Relaxed structures: F-43m CdS(110) on Cmcm SnSe(010)

3 cells of CdS(110) on 4 of SnSe(010), with [001] along [101]; the film is strained by +2.4% and −3.5% in the plane and +0.1% along its normal. The learned potential PET-MAD placed the film on the substrate, for up to three pairs of terminations. DFT then relaxed up to 6 Å on each side of the interface, with the rest of the substrate held and the rest of the film rigid, and the same atoms of each slab alone.

The interface (33 Cd, 33 S, 32 Se and 32 Sn atoms), relaxed in r2SCAN+rVV10:
130
Lattice="4.2284 4.2553 0 -8.4568 8.5105 0 0 0 57.6" pbc="T T F"
Sn -3.308 4.089 6.643
Sn 0.921 4.089 6.643
Sn -7.536 8.344 6.643
Sn -3.308 8.344 6.643
Se -1.036 2.057 6.889
Se -5.265 6.312 6.889
Se -1.036 6.312 6.889
Se -5.265 10.567 6.889
Se -3.156 4.179 9.344
Se 1.073 4.179 9.344
Se -7.384 8.434 9.344
Se -3.156 8.434 9.344
Sn -1.209 1.94 9.592
Sn -5.438 6.195 9.592
Sn -1.209 6.195 9.592
Sn -5.438 10.45 9.592
Sn 1.057 2.128 12.58
Sn -3.171 6.383 12.58
Sn 1.057 6.383 12.58
Sn -3.171 10.638 12.58
Se -1.057 4.255 12.826
Se 3.171 4.255 12.826
Se -5.285 8.511 12.826
Se -1.057 8.511 12.826
Se 1.057 2.128 15.286
Se -3.171 6.383 15.286
Se 1.057 6.383 15.286
Se -3.171 10.638 15.286
Sn -1.057 4.255 15.532
Sn 3.171 4.255 15.532
Sn -5.285 8.511 15.532
Sn -1.057 8.511 15.532
Sn -3.171 4.255 18.449
Sn 1.057 4.255 18.449
Sn -7.4 8.511 18.449
Sn -3.171 8.511 18.449
Se -1.057 2.128 18.695
Se -5.285 6.383 18.695
Se -1.057 6.383 18.695
Se -5.285 10.638 18.695
Se -3.171 4.255 21.155
Se 1.057 4.255 21.155
Se -7.4 8.511 21.155
Se -3.171 8.511 21.155
Sn -1.057 2.128 21.401
Sn -5.285 6.383 21.401
Sn -1.057 6.383 21.401
Sn -5.285 10.638 21.401
Sn 1.123 6.675 24.273
Se -0.897 8.601 24.318
Sn -3.101 10.921 24.3
Sn -3.022 6.756 24.359
Sn 1.312 2.53 24.619
Se 3.386 4.388 24.619
Se -0.691 4.494 24.819
Se -4.978 8.745 24.844
Se 1.349 6.649 26.971
Se -2.881 10.846 26.98
Se -2.962 6.504 27.094
Sn -0.935 8.704 27.151
Sn 3.347 4.56 27.421
Se 1.332 2.231 27.491
Sn -1.17 4.449 27.455
Sn -5.313 8.572 27.519
S -1.247 8.203 30.021
S 1.774 5.436 30.075
S -3.969 11.22 30.079
Cd -3.682 8.768 30.241
Cd -0.665 5.779 30.257
Cd 2.03 2.976 30.355
S -1.915 4.668 32.131
Cd -4.431 4.987 32.069
S -4.733 7.501 32.137
S 0.906 1.819 32.232
Cd -1.594 2.153 32.201
Cd -7.246 7.816 32.208
Cd -0.921 5.716 34.227
S -1.179 8.232 34.2
Cd -3.692 8.507 34.227
Cd 1.951 2.89 34.27
S 1.59 5.384 34.256
S -4.017 11.018 34.267
S 0.914 1.829 36.306
Cd -1.592 2.156 36.306
S -1.905 4.666 36.306
Cd -4.411 4.992 36.306
S -4.724 7.503 36.306
Cd -7.23 7.829 36.306
Cd 1.931 2.865 38.381
S 1.619 5.375 38.38
Cd -0.888 5.702 38.381
S -1.2 8.212 38.38
Cd -3.706 8.538 38.381
S -4.019 11.049 38.38
S 0.914 1.829 40.455
Cd -1.592 2.156 40.455
S -1.905 4.666 40.455
Cd -4.411 4.992 40.455
S -4.724 7.503 40.455
Cd -7.23 7.829 40.455
Cd 1.931 2.865 42.53
S 1.619 5.375 42.529
Cd -0.888 5.702 42.53
S -1.2 8.212 42.529
Cd -3.706 8.538 42.53
S -4.019 11.049 42.529
S 0.914 1.829 44.604
Cd -1.592 2.156 44.604
S -1.905 4.666 44.604
Cd -4.411 4.992 44.604
S -4.724 7.503 44.604
Cd -7.23 7.829 44.604
Cd 1.97 2.899 46.612
Cd -0.849 5.736 46.612
Cd -3.668 8.572 46.612
S 1.656 5.408 46.715
S -1.163 8.244 46.715
S -3.982 11.081 46.715
S 0.93 1.838 48.675
S -1.888 4.675 48.675
S -4.707 7.512 48.675
Cd -1.569 2.172 48.87
Cd -4.388 5.008 48.87
Cd -7.207 7.845 48.87
Cd 2.245 3.174 50.28
Cd -0.574 6.01 50.28
Cd -3.393 8.847 50.28
S 1.71 5.46 50.968
S -1.108 8.297 50.968
S -3.927 11.134 50.968

The strained slab of F-43m CdS(110) alone (33 Cd and 33 S atoms), relaxed in r2SCAN+rVV10:
66
Lattice="4.2284 4.2553 0 -8.4568 8.5105 0 0 0 34.56" pbc="T T F"
S 1.712 5.466 6.767
S -1.106 8.303 6.767
S -3.925 11.14 6.767
Cd 2.247 3.179 7.454
Cd -0.572 6.016 7.455
Cd -3.391 8.853 7.454
Cd -1.568 2.177 8.865
Cd -4.387 5.014 8.865
Cd -7.205 7.851 8.865
S 0.932 1.844 9.06
S -1.887 4.681 9.06
S -4.705 7.518 9.06
S 1.658 5.413 11.021
S -1.161 8.25 11.021
S -3.979 11.087 11.021
Cd 1.972 2.905 11.121
Cd -0.847 5.741 11.121
Cd -3.666 8.578 11.121
S 0.916 1.835 13.131
Cd -1.59 2.161 13.131
S -1.903 4.671 13.131
Cd -4.409 4.998 13.131
S -4.721 7.508 13.131
Cd -7.228 7.835 13.131
Cd 1.934 2.87 15.206
S 1.621 5.381 15.205
Cd -0.885 5.707 15.206
S -1.198 8.218 15.205
Cd -3.704 8.544 15.206
S -4.017 11.054 15.205
S 0.916 1.835 17.28
Cd -1.59 2.161 17.28
S -1.903 4.671 17.28
Cd -4.409 4.998 17.28
S -4.721 7.508 17.28
Cd -7.228 7.835 17.28
Cd 1.934 2.87 19.355
S 1.621 5.381 19.354
Cd -0.885 5.707 19.355
S -1.198 8.218 19.354
Cd -3.704 8.544 19.355
S -4.017 11.054 19.354
S 0.916 1.835 21.429
Cd -1.59 2.161 21.429
S -1.903 4.671 21.429
Cd -4.409 4.998 21.429
S -4.721 7.508 21.429
Cd -7.228 7.835 21.429
Cd 1.972 2.904 23.437
Cd -0.846 5.741 23.437
Cd -3.666 8.578 23.437
S 1.659 5.413 23.54
S -1.16 8.25 23.54
S -3.979 11.087 23.54
S 0.933 1.844 25.5
S -1.886 4.681 25.5
S -4.705 7.517 25.5
Cd -1.567 2.177 25.694
Cd -4.386 5.014 25.694
Cd -7.205 7.851 25.694
Cd 2.247 3.179 27.105
Cd -0.572 6.016 27.105
Cd -3.39 8.853 27.105
S 1.713 5.466 27.793
S -1.106 8.303 27.793
S -3.925 11.14 27.793
